Relaxed structures from a DFT study of the aqueous cleavage of the Si-H bond of SiH(SiH3)2-H (a cluster model of silicon) by two HF; 3 further explicit waters, its parts already together

They can include metastable forms and fragments. Learned potentials proposed many of the starting structures.

The reactants' complex (2 F, 16 H, 3 O and 3 Si atoms, singlet), relaxed in B3LYP-D4 in a continuum of water:
24
pbc="F F F"
Si -0.453 2.944 -0.156
Si 0.714 1.201 -1.21
Si -0.696 0.068 -2.708
H 1.871 1.762 -1.962
F 2.25 -1.374 2.128
F -0.903 -2.493 -0.189
O 0.106 0.274 2.644
O 1.746 -2.611 0.11
O -1.834 -0.734 1.135
H -1.67 2.408 0.51
H -0.878 3.954 -1.161
H 0.387 3.623 0.867
H 1.244 0.263 -0.189
H -1.998 -0.248 -2.067
H -0.078 -1.195 -3.19
H -0.96 0.938 -3.885
H 0.897 -0.291 2.506
H 2.149 -2.173 -0.658
H -0.097 0.197 3.589
H -2.187 -0.018 0.583
H 0.771 -2.572 -0.045
H 2.046 -1.887 1.269
H -1.309 -1.714 0.372
H -1.119 -0.323 1.705

The products' complex (2 F, 16 H, 3 O and 3 Si atoms, singlet), relaxed in B3LYP-D4 in a continuum of water:
24
pbc="F F F"
Si 1.339 -1.291 1.643
Si 1.45 0.086 -0.259
Si 0.736 -0.894 -2.273
H 3.265 -2.828 -0.857
F -2.251 3.284 1.006
F 3.07 0.403 -0.477
O -2.318 1.747 -1.324
O -1.191 -0.228 0.136
O -1.688 1.313 2.294
H 2.705 -1.709 2.061
H 0.708 -0.571 2.781
H 0.543 -2.512 1.357
H 0.886 1.438 -0.035
H -0.244 -0.018 -2.969
H 1.892 -1.109 -3.185
H 0.095 -2.208 -2.015
H -2.306 2.43 -0.622
H -0.869 1.415 2.805
H -1.693 2.063 -1.996
H -1.644 0.413 -0.476
H -1.653 -1.074 0.033
H 2.649 -3.272 -0.802
H -1.484 0.639 1.591
H -1.997 2.482 1.583

An intermediate (2 F, 16 H, 3 O and 3 Si atoms, singlet), relaxed in B3LYP-D4 in a continuum of water:
24
pbc="F F F"
Si 2.01 -1.318 2.513
Si 0.794 -0.383 0.744
Si 0.37 -1.687 -1.158
H -0.503 -1.093 1.416
F -0.651 1.568 -2.448
F 2.273 0.45 -0.005
O -2.667 1.495 -0.693
O -2.707 -0.316 0.971
O 1.618 2.117 -1.89
H 1.781 -2.792 2.544
H 3.485 -1.102 2.48
H 1.522 -0.784 3.818
H 0.156 0.954 0.894
H 0.545 -3.127 -0.803
H -1.044 -1.536 -1.607
H 1.24 -1.42 -2.338
H -2.663 2.354 -0.24
H 1.682 3.023 -1.545
H -1.881 1.502 -1.294
H -2.667 0.477 0.222
H -3.19 -1.074 0.593
H -1.751 -0.643 1.17
H 1.925 1.519 -1.153
H 0.322 1.815 -2.192
